Relaxed point defects in GaZn2NO2 (Cmc21)

Each is one defect in a periodic cell, named by the atoms that it adds and removes. Nearby atoms may have rearranged, and its site needn't be the most stable one. Unless it was free, the lattice is the bulk crystal's, which may come from another functional.

Zn in place of one O atom (Ga12N12O23Zn25, charge -4), loosely relaxed in r2SCAN:
72
Lattice="-9.6126 0 0 -4.8063 -8.3797 0 0 0 10.4171" pbc="T T T"
Ga -6.385 -3.787 0.007
Ga -3.21 -3.756 0.007
Ga -9.597 -3.708 0.007
Zn -4.802 -0.921 0.036
Zn -8.037 -0.788 0.103
Zn -1.516 -0.677 0.106
Zn -5.223 -7.016 1.73
O -8.298 -6.34 1.87
N -6.367 -3.85 1.919
N -3.231 -3.828 1.912
N -9.598 -3.704 1.915
O -11.181 -6.377 1.996
O -1.719 -1.114 2.035
O -4.857 -0.923 2.009
O -7.924 -0.854 2.083
Ga -8.017 -4.606 2.549
Zn -9.596 -1.817 2.547
Zn -9.676 -7.464 2.62
Ga -4.771 -4.836 2.618
Ga -11.199 -4.539 2.57
Zn -6.412 -1.993 2.583
Zn -3.32 -2.005 2.595
Zn -12.775 -7.304 2.705
Zn -6.925 -7.637 3.05
N -11.208 -4.529 4.502
N -8.024 -4.541 4.485
O -9.653 -7.474 4.613
N -4.803 -4.534 4.562
O -9.602 -1.915 4.589
O -6.389 -1.928 4.616
O -3.255 -1.934 4.628
O -12.759 -7.453 4.722
Zn -4.823 -6.449 5.061
Zn -11.19 -6.38 5.186
Zn -8.101 -6.378 5.182
Ga -6.414 -3.761 5.186
Ga -3.208 -3.76 5.216
Ga -9.606 -3.73 5.196
Zn -1.613 -1.035 5.239
Zn -7.998 -0.946 5.191
O -6.475 -7.479 5.281
Zn -4.82 -0.922 5.286
N -6.422 -3.766 7.106
N -3.187 -3.753 7.126
N -9.61 -3.739 7.11
O -11.167 -6.369 7.185
O -4.752 -6.384 7.197
O -8.161 -6.344 7.182
O -1.605 -1.049 7.205
O -7.996 -0.939 7.165
O -4.811 -0.893 7.263
Zn -6.475 -7.452 7.421
Zn -12.766 -7.436 7.637
Ga -4.802 -4.562 7.749
Ga -8.026 -4.559 7.807
Ga -11.199 -4.55 7.81
Zn -9.594 -1.892 7.846
Zn -9.636 -7.417 7.893
Zn -6.423 -1.918 7.853
Zn -3.205 -1.91 7.887
O -6.592 -7.482 9.354
O -12.657 -7.464 9.574
N -4.793 -4.551 9.657
N -11.197 -4.536 9.725
N -8.012 -4.54 9.713
O -9.62 -7.455 9.841
O -9.6 -1.873 9.834
O -6.429 -1.916 9.86
O -3.175 -1.899 9.878
Zn -4.83 -6.567 9.969
Zn -7.932 -6.457 10.348
Zn -11.214 -6.417 10.399

Zn in place of one O atom (Ga12N12O23Zn25, charge +3, atomic moments summing to 0.7 μB), relaxed in r2SCAN:
72
Lattice="-9.6126 0 0 -4.8063 -8.3797 0 0 0 10.4171" pbc="T T T"
Zn -4.783 -0.914 0.038
Zn -4.64 -7.853 1.31
N -9.611 -3.794 1.896
N -6.415 -3.757 1.894
N -3.181 -3.76 1.885
O -11.208 -6.443 2.005
O -7.986 -6.423 1.997
O -4.785 -0.882 2.02
O -8.066 -0.813 1.974
O -1.469 -0.797 1.951
Zn -9.573 -7.409 2.635
Ga -11.201 -4.594 2.595
Ga -8.016 -4.582 2.597
Zn -6.392 -1.888 2.585
Zn -3.16 -1.877 2.557
Ga -4.794 -4.327 2.652
Zn -9.604 -2.006 2.665
Zn -6.623 -7.453 2.845
Zn -12.393 -7.546 2.985
N -11.209 -4.589 4.501
N -8.014 -4.58 4.501
N -4.805 -4.571 4.51
O -9.626 -7.452 4.601
O -9.594 -1.923 4.632
O -6.416 -1.899 4.582
O -3.18 -1.902 4.554
O -6.414 -7.455 4.725
O -12.805 -7.48 4.804
Zn -8.058 -6.41 5.244
Zn -4.807 -6.415 5.24
Ga -9.612 -3.78 5.212
Ga -6.435 -3.749 5.184
Ga -3.171 -3.742 5.176
Zn -4.787 -0.922 5.23
Zn -11.159 -6.398 5.295
Zn -1.587 -0.964 5.28
Zn -8.004 -0.993 5.361
N -9.627 -3.799 7.119
N -6.441 -3.765 7.087
N -3.195 -3.764 7.078
O -8.057 -6.432 7.239
O -4.805 -0.878 7.197
O -1.604 -0.92 7.237
O -11.242 -6.447 7.284
O -4.839 -6.415 7.305
O -8.021 -0.908 7.323
Ga -4.814 -4.498 7.72
Zn -6.491 -7.459 7.753
Zn -12.833 -7.435 7.813
Ga -11.23 -4.587 7.803
Ga -8.025 -4.585 7.802
Zn -9.636 -1.956 7.793
Zn -6.374 -1.918 7.764
Zn -3.23 -1.917 7.768
Zn -9.635 -7.442 7.885
N -11.233 -4.595 9.721
N -8.004 -4.578 9.721
N -4.813 -4.465 9.657
O -6.445 -7.498 9.804
Zn -4.943 -6.317 9.831
O -9.619 -1.948 9.828
O -6.345 -1.929 9.796
O -3.227 -1.928 9.798
O -9.659 -7.454 9.862
O -12.97 -7.499 9.978
Zn -7.95 -1.067 10.284
Zn -1.643 -0.998 10.334
Zn -11.267 -6.447 10.393
Zn -8.048 -6.437 10.382
Ga -9.622 -3.8 10.397
Ga -6.421 -3.751 10.388
Ga -3.197 -3.756 10.377

Zn in place of one N atom (Ga12N11O24Zn25, charge +1), loosely relaxed in r2SCAN:
72
Lattice="-9.6126 0 0 -4.8063 -8.3797 0 0 0 10.4171" pbc="T T T"
Zn -4.798 -0.966 0.027
Zn -1.564 -0.951 0.031
Zn -8.042 -0.948 0.019
Zn -9.603 -3.368 1.674
N -6.464 -3.864 1.928
N -3.15 -3.864 1.926
O -11.172 -6.509 1.998
O -8.052 -6.509 1.999
O -4.8 -6.47 2.005
O -4.812 -0.998 2.003
O -7.974 -0.89 2.026
O -1.672 -0.849 2.023
Zn -9.604 -7.554 2.642
Zn -12.791 -7.4 2.61
Zn -6.436 -7.369 2.627
Ga -4.81 -4.642 2.597
Zn -6.408 -1.995 2.583
Zn -3.205 -1.988 2.572
Ga -11.256 -4.772 2.732
Ga -7.988 -4.771 2.749
Zn -9.64 -1.314 2.869
N -4.799 -4.622 4.506
O -12.822 -7.485 4.579
O -9.601 -7.526 4.616
O -6.382 -7.484 4.594
N -11.219 -4.634 4.609
N -7.981 -4.649 4.633
O -6.382 -1.975 4.591
O -3.207 -1.974 4.583
O -9.601 -1.925 4.698
Zn -11.199 -6.53 5.216
Zn -8.004 -6.535 5.24
Zn -4.793 -6.47 5.23
Ga -9.597 -3.81 5.222
Ga -6.369 -3.793 5.224
Ga -3.228 -3.791 5.214
Zn -7.899 -0.923 5.241
Zn -1.691 -0.927 5.241
Zn -4.792 -0.988 5.263
N -6.389 -3.801 7.128
N -3.23 -3.803 7.116
O -11.217 -6.501 7.212
O -8.015 -6.498 7.237
O -4.807 -6.474 7.247
N -9.616 -3.799 7.157
O -7.935 -0.88 7.172
O -4.806 -0.944 7.227
O -1.68 -0.879 7.171
Zn -9.615 -1.826 7.511
Ga -11.262 -4.661 7.72
Ga -7.973 -4.656 7.735
Ga -4.809 -4.623 7.83
Zn -6.405 -1.95 7.828
Zn -3.209 -1.954 7.822
Zn -12.824 -7.462 7.905
Zn -9.619 -7.488 7.86
Zn -6.406 -7.462 7.907
O -9.611 -1.667 9.47
N -11.229 -4.601 9.642
N -8.017 -4.579 9.663
N -4.809 -4.579 9.75
O -9.609 -7.501 9.83
Ga -9.636 -3.549 9.819
O -6.424 -1.942 9.849
O -3.182 -1.949 9.84
O -12.791 -7.452 9.873
O -6.432 -7.453 9.871
Zn -4.806 -6.454 10.388
Zn -11.169 -6.433 10.376
Zn -8.046 -6.426 10.385
Ga -6.432 -3.787 10.412
Ga -3.18 -3.79 10.407

Zn in place of one N atom (Ga12N11O24Zn25, charge +3), loosely relaxed in r2SCAN:
72
Lattice="-9.6126 0 0 -4.8063 -8.3797 0 0 0 10.4171" pbc="T T T"
Zn -4.797 -0.966 0.024
Zn -7.958 -0.945 0.003
Zn -1.642 -0.944 0.008
Zn -9.603 -2.595 1.744
N -6.425 -3.794 1.881
N -3.187 -3.796 1.887
O -4.808 -6.479 1.987
O -11.142 -6.399 1.969
O -8.094 -6.394 1.974
O -4.804 -0.93 2.001
O -8.15 -1.003 2.078
O -1.47 -0.995 2.072
Zn -12.731 -7.37 2.488
Zn -6.504 -7.361 2.486
Zn -9.617 -7.486 2.642
Ga -11.219 -4.589 2.61
Ga -8.006 -4.586 2.612
Ga -4.809 -4.631 2.571
Zn -6.411 -1.936 2.589
Zn -3.198 -1.936 2.589
Zn -9.631 -0.699 3.454
O -12.888 -7.605 4.491
O -6.327 -7.615 4.489
N -11.2 -4.616 4.514
N -8.016 -4.622 4.518
N -4.803 -4.646 4.475
O -9.609 -7.518 4.601
O -6.383 -1.973 4.589
O -3.217 -1.971 4.59
O -9.608 -1.896 4.975
Zn -11.234 -6.518 5.116
Zn -7.979 -6.523 5.117
Zn -4.802 -6.482 5.19
Ga -9.606 -3.818 5.227
Ga -6.381 -3.81 5.167
Ga -3.224 -3.809 5.164
Zn -4.8 -0.979 5.248
Zn -7.809 -0.954 5.405
Zn -1.794 -0.958 5.418
O -11.247 -6.543 7.134
O -7.985 -6.544 7.137
N -6.389 -3.828 7.074
N -3.224 -3.827 7.069
O -4.812 -6.506 7.202
N -9.614 -3.882 7.209
O -4.805 -0.966 7.21
O -7.976 -0.937 7.338
O -1.636 -0.935 7.348
Zn -9.612 -1.937 7.478
Ga -11.302 -4.724 7.694
Ga -7.926 -4.725 7.695
Zn -9.62 -7.496 7.786
Ga -4.806 -4.65 7.773
Zn -6.369 -2.002 7.824
Zn -3.245 -2.003 7.826
Zn -12.834 -7.456 7.902
Zn -6.403 -7.455 7.91
N -11.274 -4.663 9.634
N -7.949 -4.663 9.639
N -4.802 -4.604 9.694
Ga -9.613 -3.862 9.721
O -9.61 -7.517 9.77
O -6.406 -1.962 9.835
O -3.193 -1.962 9.834
O -12.815 -7.492 9.88
O -6.408 -7.488 9.886
O -9.607 -2.053 10.171
Zn -11.172 -6.489 10.356
Zn -8.05 -6.488 10.364
Zn -4.801 -6.446 10.38
Ga -6.396 -3.804 10.381
Ga -3.208 -3.802 10.384

Zn in place of one N atom (Ga12N11O24Zn25, charge +5), loosely relaxed in r2SCAN:
72
Lattice="-9.6126 0 0 -4.8063 -8.3797 0 0 0 10.4171" pbc="T T T"
Zn -4.801 -0.974 0.027
Zn -9.611 -2.046 1.66
N -6.422 -3.789 1.874
N -3.193 -3.786 1.864
O -4.813 -6.473 1.989
O -11.146 -6.438 1.956
O -8.09 -6.439 1.957
O -4.806 -0.95 1.996
O -8.086 -0.967 2.073
O -1.527 -0.972 2.074
Zn -12.752 -7.404 2.446
Zn -6.484 -7.41 2.45
Zn -9.621 -7.523 2.642
Ga -4.804 -4.627 2.559
Zn -6.398 -1.937 2.599
Zn -3.221 -1.939 2.597
Ga -11.513 -4.79 2.71
Ga -7.709 -4.799 2.718
Zn -9.609 -0.518 3.677
O -12.909 -7.624 4.49
O -6.311 -7.622 4.491
N -11.202 -4.637 4.524
N -8.011 -4.639 4.534
N -4.802 -4.629 4.46
O -9.609 -7.52 4.591
O -6.381 -1.978 4.587
O -3.216 -1.976 4.585
O -9.605 -1.914 4.999
Zn -11.227 -6.559 5.154
Zn -7.989 -6.562 5.161
Zn -4.8 -6.443 5.213
Ga -9.608 -3.817 5.228
Ga -6.361 -3.789 5.194
Ga -3.238 -3.788 5.187
Zn -4.797 -0.978 5.247
Zn -7.755 -0.961 5.46
Zn -1.838 -0.963 5.459
O -11.246 -6.554 7.137
O -7.988 -6.557 7.145
N -6.389 -3.842 7.082
N -3.224 -3.838 7.076
O -4.811 -6.504 7.195
N -9.612 -3.897 7.213
O -4.806 -0.976 7.196
Zn -9.614 -1.936 7.405
O -7.971 -0.941 7.373
O -1.642 -0.939 7.374
Ga -11.305 -4.741 7.695
Ga -7.92 -4.743 7.701
Zn -9.621 -7.518 7.793
Ga -4.803 -4.658 7.782
Zn -6.354 -2.013 7.82
Zn -3.26 -2.011 7.819
Zn -12.843 -7.448 7.898
Zn -6.391 -7.449 7.901
N -11.263 -4.652 9.644
Ga -9.611 -3.837 9.644
N -7.959 -4.655 9.651
N -4.808 -4.613 9.697
O -9.614 -7.533 9.769
O -6.385 -1.988 9.826
O -3.216 -1.985 9.823
O -12.816 -7.464 9.878
O -6.412 -7.465 9.882
O -9.608 -2.035 10.145
Zn -11.157 -6.484 10.32
Zn -8.07 -6.487 10.322
Zn -7.892 -0.919 10.301
Zn -1.709 -0.92 10.306
Zn -4.806 -6.446 10.37
Ga -6.399 -3.816 10.364
Ga -3.211 -3.814 10.356

Zn in place of one N atom (Ga12N11O24Zn25, charge -1), loosely relaxed in r2SCAN:
72
Lattice="-9.6126 0 0 -4.8063 -8.3797 0 0 0 10.4171" pbc="T T T"
Zn -4.785 -0.987 0.044
Zn -8.057 -1.006 0.056
Zn -1.487 -1.019 0.05
Zn -9.698 -3.209 1.815
O -8.068 -6.495 1.949
N -6.422 -3.85 1.885
N -3.213 -3.828 1.907
O -11.195 -6.41 2.033
O -4.79 -6.445 2.008
O -4.876 -0.961 2.013
O -1.816 -0.691 1.978
O -8.073 -0.899 2.066
Ga -8.049 -4.698 2.545
Zn -6.475 -1.981 2.548
Zn -3.211 -1.944 2.544
Zn -9.631 -7.499 2.621
Zn -12.782 -7.407 2.608
Zn -6.442 -7.29 2.638
Ga -4.812 -4.614 2.588
Ga -11.279 -4.607 2.775
Zn -9.848 -1.348 2.99
N -8.008 -4.605 4.489
N -4.805 -4.612 4.501
O -12.82 -7.478 4.588
O -9.622 -7.518 4.605
O -6.391 -7.464 4.609
O -6.4 -1.958 4.57
O -3.23 -1.964 4.592
N -11.262 -4.654 4.662
O -9.623 -1.842 4.893
Zn -8.034 -6.471 5.145
Zn -11.209 -6.523 5.244
Zn -4.787 -6.462 5.215
Ga -9.621 -3.778 5.155
Ga -6.4 -3.791 5.16
Ga -3.242 -3.782 5.237
Zn -4.816 -0.978 5.25
Zn -7.908 -0.911 5.266
Zn -1.74 -0.898 5.302
O -8.002 -6.526 7.145
N -9.587 -3.851 7.077
N -6.366 -3.807 7.067
N -3.204 -3.803 7.138
O -11.209 -6.514 7.244
O -4.783 -6.481 7.234
O -4.802 -0.952 7.221
O -7.928 -0.887 7.211
O -1.663 -0.907 7.229
Zn -9.598 -1.917 7.558
Ga -7.959 -4.671 7.668
Ga -11.204 -4.648 7.74
Ga -4.792 -4.629 7.809
Zn -6.405 -1.972 7.822
Zn -12.81 -7.47 7.937
Zn -9.595 -7.488 7.85
Zn -6.4 -7.459 7.873
Zn -3.209 -1.958 7.853
N -7.885 -4.7 9.547
O -9.564 -1.833 9.509
N -11.162 -4.618 9.652
N -4.753 -4.615 9.722
O -9.595 -7.522 9.822
O -6.362 -7.519 9.827
O -6.406 -1.97 9.838
O -12.763 -7.496 9.906
O -3.17 -1.961 9.852
Ga -9.459 -3.746 10.077
Zn -7.979 -6.501 10.352
Zn -4.783 -6.481 10.394
Zn -11.152 -6.438 10.407
Ga -6.386 -3.831 10.377
Ga -3.132 -3.812 10.398

Zn in place of one Ga atom (Ga11N12O24Zn25, charge -1), loosely relaxed in r2SCAN:
72
Lattice="-9.6126 0 0 -4.8063 -8.3797 0 0 0 10.4171" pbc="T T T"
Zn -1.578 -0.951 0.035
Zn -8.016 -0.95 0.036
Zn -4.796 -0.943 0.041
N -6.409 -3.796 1.901
N -3.205 -3.796 1.901
O -11.218 -6.456 2.013
O -8.013 -6.456 2.013
O -4.81 -6.452 2.006
N -9.613 -3.787 1.979
O -8.005 -0.901 2.023
O -4.805 -0.91 2.022
O -1.605 -0.902 2.022
Zn -12.82 -7.437 2.633
Zn -9.617 -7.439 2.633
Zn -6.414 -7.438 2.632
Ga -11.204 -4.597 2.587
Ga -8.022 -4.597 2.587
Ga -4.806 -4.602 2.577
Zn -9.612 -1.938 2.581
Zn -6.413 -1.938 2.579
Zn -3.198 -1.938 2.579
N -11.217 -4.59 4.515
N -7.999 -4.59 4.514
N -4.802 -4.587 4.498
O -12.817 -7.472 4.615
O -9.61 -7.476 4.615
O -6.403 -7.473 4.615
O -9.604 -1.921 4.624
O -6.399 -1.925 4.607
O -3.198 -1.925 4.608
Zn -11.212 -6.446 5.187
Zn -8.006 -6.446 5.187
Zn -4.803 -6.444 5.188
Ga -9.606 -3.777 5.187
Ga -6.401 -3.776 5.187
Ga -3.201 -3.775 5.186
Zn -8.002 -0.939 5.25
Zn -1.592 -0.939 5.249
Zn -4.797 -0.94 5.251
N -9.613 -3.799 7.102
N -6.401 -3.789 7.098
N -3.209 -3.789 7.098
O -11.22 -6.466 7.202
O -8.014 -6.465 7.202
O -4.81 -6.455 7.215
O -8.002 -0.907 7.218
O -4.805 -0.911 7.225
O -1.607 -0.907 7.217
Ga -11.218 -4.606 7.8
Ga -8.006 -4.605 7.8
Ga -4.805 -4.6 7.795
Zn -9.613 -1.946 7.817
Zn -6.412 -1.938 7.804
Zn -3.2 -1.938 7.804
Zn -12.819 -7.447 7.862
Zn -9.618 -7.441 7.851
Zn -6.417 -7.446 7.862
N -11.267 -4.619 9.684
N -7.949 -4.619 9.684
N -4.802 -4.583 9.711
O -12.811 -7.473 9.835
O -9.61 -7.483 9.828
O -6.408 -7.473 9.834
O -6.395 -1.924 9.823
O -3.202 -1.925 9.822
O -9.603 -1.835 9.78
Zn -11.205 -6.431 10.392
Zn -8.014 -6.432 10.392
Zn -4.803 -6.445 10.385
Zn -9.606 -3.789 10.41
Ga -6.412 -3.786 10.389
Ga -3.19 -3.786 10.39

Ga in place of one O atom (Ga13N12O23Zn24, charge +1), loosely relaxed in r2SCAN:
72
Lattice="-9.6126 0 0 -4.8063 -8.3797 0 0 0 10.4171" pbc="T T T"
Zn -8.03 -6.443 0.029
Ga -3.226 -3.716 0.003
Zn -8.025 -0.929 0.019
Zn -1.601 -0.932 0.052
Ga -10.705 -8.212 1.342
O -11.352 -6.445 1.903
N -9.612 -3.82 1.894
N -6.42 -3.773 1.904
N -3.211 -3.713 1.923
O -4.84 -6.403 1.984
O -1.557 -0.934 2.016
O -8.016 -6.504 2.063
O -7.989 -0.89 2.073
Zn -6.349 -7.463 2.628
Ga -11.223 -4.604 2.567
Ga -8.028 -4.646 2.589
Ga -4.802 -4.568 2.582
Zn -9.613 -1.976 2.59
Zn -12.944 -7.384 2.714
Zn -6.434 -2.007 2.722
Zn -3.253 -1.861 2.65
Zn -8.98 -7.988 3.044
N -11.201 -4.604 4.482
N -8.004 -4.59 4.5
N -4.802 -4.594 4.493
O -12.82 -7.462 4.649
O -6.395 -7.478 4.609
O -9.595 -1.944 4.599
O -3.165 -1.956 4.726
O -6.387 -1.932 4.684
O -9.561 -7.505 4.84
Zn -11.196 -6.45 5.163
Zn -7.944 -6.41 5.246
Zn -4.816 -6.436 5.211
Ga -9.606 -3.786 5.184
Ga -6.401 -3.816 5.198
Ga -3.191 -3.816 5.183
Zn -8.027 -0.936 5.232
Zn -1.557 -0.936 5.252
Zn -4.771 -1.013 5.394
N -9.61 -3.793 7.103
N -6.418 -3.839 7.099
N -3.222 -3.815 7.093
O -11.256 -6.423 7.206
O -7.981 -6.445 7.239
O -4.84 -6.442 7.219
O -8.045 -0.898 7.194
O -1.579 -0.891 7.228
O -4.823 -0.922 7.405
Zn -9.628 -7.352 7.728
Zn -6.517 -1.991 7.691
Zn -3.122 -1.973 7.729
Zn -12.855 -7.437 7.791
Ga -11.224 -4.573 7.769
Ga -8.021 -4.609 7.811
Ga -4.812 -4.603 7.804
Zn -9.616 -1.94 7.806
Zn -6.408 -7.446 7.898
N -8.028 -4.601 9.728
N -4.809 -4.556 9.723
N -11.24 -4.481 9.683
O -6.499 -1.993 9.709
O -12.884 -7.465 9.768
O -9.647 -7.365 9.753
O -9.61 -1.914 9.83
O -3.198 -1.895 9.783
Zn -4.858 -0.95 9.752
O -6.44 -7.464 9.866
Zn -11.347 -6.322 10.207
Zn -4.838 -6.423 10.381
Ga -9.613 -3.762 10.398
Ga -6.43 -3.781 10.393

Ga in place of one O atom (Ga13N12O23Zn24, charge +3), loosely relaxed in r2SCAN:
72
Lattice="-9.6126 0 0 -4.8063 -8.3797 0 0 0 10.4171" pbc="T T T"
Zn -8.03 -0.964 0.028
Zn -1.61 -0.966 0.029
Ga -9.636 -8.045 1.728
N -9.631 -3.765 1.879
N -3.253 -3.753 1.872
N -6.39 -3.743 1.869
O -4.826 -6.457 1.992
O -7.985 -0.906 2.006
O -1.665 -0.904 2.006
O -11.061 -6.553 2.109
O -8.196 -6.546 2.104
Ga -11.265 -4.522 2.507
Ga -7.994 -4.506 2.511
Zn -9.634 -1.892 2.549
Zn -6.37 -1.875 2.549
Zn -12.829 -7.432 2.62
Zn -6.436 -7.431 2.62
Ga -4.822 -4.624 2.56
Zn -3.254 -1.894 2.572
Zn -9.628 -6.245 3.612
N -11.183 -4.692 4.448
N -8.074 -4.689 4.449
N -4.82 -4.638 4.468
O -12.866 -7.524 4.583
O -6.392 -7.525 4.582
O -9.624 -1.985 4.561
O -6.412 -1.975 4.567
O -3.22 -1.974 4.584
O -9.631 -7.468 5.107
Ga -6.418 -3.83 5.141
Ga -3.218 -3.833 5.145
Zn -4.821 -6.488 5.188
Ga -9.629 -3.777 5.202
Zn -8.04 -0.984 5.19
Zn -4.819 -1.043 5.246
Zn -1.588 -0.981 5.2
Zn -11.487 -6.457 5.363
Zn -7.769 -6.456 5.362
N -6.439 -3.864 7.048
N -3.211 -3.863 7.053
N -9.63 -3.835 7.105
O -4.832 -6.491 7.204
O -8.055 -0.915 7.157
O -1.593 -0.915 7.167
Zn -9.638 -7.426 7.298
O -11.305 -6.475 7.325
O -7.97 -6.476 7.319
O -4.821 -0.973 7.383
Zn -6.547 -2.019 7.664
Zn -3.101 -2.021 7.674
Ga -11.233 -4.613 7.811
Ga -8.028 -4.615 7.812
Ga -4.825 -4.644 7.753
Zn -9.628 -1.957 7.769
Zn -12.905 -7.509 7.907
Zn -6.374 -7.506 7.913
Zn -4.82 -1.008 9.563
N -11.223 -4.585 9.726
N -8.029 -4.588 9.729
N -4.82 -4.589 9.674
O -6.482 -1.959 9.715
O -3.161 -1.963 9.729
O -9.626 -1.925 9.786
O -12.832 -7.486 9.873
O -6.432 -7.485 9.879
O -9.634 -7.601 10.29
Zn -11.261 -6.433 10.305
Zn -8 -6.433 10.33
Zn -4.824 -6.438 10.389
Ga -6.405 -3.767 10.354
Ga -3.233 -3.773 10.362
Ga -9.625 -3.749 10.377

Ga in place of one O atom (Ga13N12O23Zn24, charge +5), loosely relaxed in r2SCAN:
72
Lattice="-9.6126 0 0 -4.8063 -8.3797 0 0 0 10.4171" pbc="T T T"
Ga -9.587 -3.794 0.034
Zn -8.022 -0.919 0.032
Zn -4.748 -0.935 0.047
Zn -1.532 -0.893 0.097
Ga -7.046 -5.794 0.849
N -6.413 -4.136 1.797
N -9.601 -3.802 1.945
N -3.18 -3.807 1.897
O -11.218 -6.459 1.994
O -8.009 -0.979 2.004
O -4.81 -0.972 2.016
O -1.572 -0.875 2.079
O -7.957 -6.466 2.3
Zn -9.657 -7.496 2.623
Ga -11.2 -4.614 2.622
Zn -9.628 -1.952 2.645
Zn -6.416 -1.921 2.582
Zn -3.165 -1.948 2.591
Zn -12.51 -7.646 2.743
Ga -4.748 -4.334 2.695
Ga -8.119 -4.516 2.827
Zn -6.721 -7.761 3.128
N -11.191 -4.566 4.524
N -4.794 -4.543 4.536
O -6.407 -1.97 4.543
O -12.829 -7.49 4.606
O -9.64 -7.493 4.6
O -9.602 -1.929 4.64
O -3.168 -1.919 4.584
N -8.012 -4.56 4.667
O -6.427 -7.467 4.973
Zn -11.225 -6.415 5.168
Zn -8.156 -6.419 5.244
Zn -4.724 -6.397 5.165
Ga -3.148 -3.741 5.233
Zn -4.792 -0.98 5.186
Ga -9.635 -3.737 5.293
Ga -6.399 -3.749 5.27
Zn -7.996 -0.974 5.26
Zn -1.581 -1.091 5.382
N -3.149 -3.723 7.128
O -4.777 -0.973 7.146
O -11.267 -6.38 7.161
O -4.745 -6.373 7.247
N -9.598 -3.751 7.199
N -6.387 -3.759 7.168
O -8.002 -0.909 7.21
Zn -6.337 -7.409 7.268
O -8.058 -6.457 7.34
O -1.573 -0.899 7.344
Zn -9.886 -7.575 7.667
Ga -4.743 -4.503 7.746
Zn -12.78 -7.463 7.77
Ga -11.198 -4.572 7.831
Ga -7.993 -4.529 7.778
Zn -6.402 -1.882 7.77
Zn -9.582 -1.902 7.883
Zn -3.19 -1.895 7.864
Zn -8.104 -6.756 9.321
O -9.74 -7.563 9.689
N -11.168 -4.592 9.744
N -4.739 -4.497 9.685
O -12.768 -7.496 9.783
N -7.92 -4.693 9.809
O -6.398 -1.844 9.814
Zn -4.642 -6.392 9.898
O -9.59 -1.944 9.895
O -3.127 -1.868 9.88
Ga -6.304 -3.605 10.247
O -6.395 -7.247 10.256
Zn -11.194 -6.439 10.386
Ga -3.12 -3.728 10.396

Ga in place of one O atom (Ga13N12O23Zn24, charge -1, atomic moments summing to 1.4 μB), loosely relaxed in r2SCAN:
72
Lattice="-9.6126 0 0 -4.8063 -8.3797 0 0 0 10.4171" pbc="T T T"
Zn -4.793 -6.451 0.019
Zn -7.951 -0.975 0.039
Zn -1.639 -0.971 0.033
N -9.616 -3.795 1.911
N -6.426 -3.806 1.891
N -3.193 -3.784 1.895
Ga -4.827 -0.79 1.856
O -11.209 -6.405 2.032
O -7.987 -6.391 2.019
O -4.799 -6.43 2.036
O -8.092 -0.911 2.013
O -1.535 -0.909 2.009
Zn -12.788 -7.443 2.611
Zn -6.422 -7.443 2.613
Ga -11.224 -4.591 2.581
Ga -8.012 -4.585 2.587
Ga -4.805 -4.569 2.579
Zn -9.62 -1.958 2.6
Zn -6.591 -2.008 2.707
Zn -3.039 -1.983 2.717
Zn -9.579 -7.181 2.954
N -11.214 -4.573 4.502
N -8.015 -4.578 4.506
N -4.805 -4.578 4.503
O -12.837 -7.467 4.599
O -6.385 -7.466 4.599
O -9.611 -1.949 4.615
O -6.485 -1.964 4.715
O -3.122 -1.96 4.721
O -9.612 -7.339 4.916
Zn -4.805 -0.929 5.041
Zn -11.31 -6.401 5.237
Zn -7.909 -6.405 5.246
Zn -4.802 -6.438 5.193
Ga -9.615 -3.786 5.218
Ga -6.408 -3.808 5.217
Ga -3.203 -3.806 5.219
Zn -8.054 -0.909 5.26
Zn -1.551 -0.906 5.265
N -6.411 -3.855 7.114
N -3.209 -3.852 7.118
N -9.615 -3.821 7.134
O -4.813 -0.947 7.11
O -4.809 -6.476 7.221
O -11.292 -6.445 7.224
O -7.943 -6.446 7.229
O -8.052 -0.898 7.218
O -1.565 -0.894 7.224
Zn -9.62 -7.433 7.597
Zn -6.435 -1.954 7.642
Zn -3.188 -1.95 7.634
Ga -11.222 -4.627 7.836
Ga -8.01 -4.625 7.833
Ga -4.81 -4.634 7.815
Zn -9.615 -1.957 7.827
Zn -12.836 -7.46 7.909
Zn -6.396 -7.455 7.913
O -9.603 -7.397 9.554
O -6.488 -2.003 9.627
O -3.113 -1.993 9.622
N -11.212 -4.62 9.745
N -8.016 -4.615 9.742
N -4.801 -4.598 9.731
O -9.606 -1.94 9.834
O -12.812 -7.486 9.874
O -6.399 -7.48 9.879
Zn -4.798 -0.949 10.016
Zn -11.146 -6.51 10.409
Zn -8.062 -6.503 10.397
Ga -9.613 -3.786 10.407
Ga -6.411 -3.765 10.382
Ga -3.195 -3.755 10.387
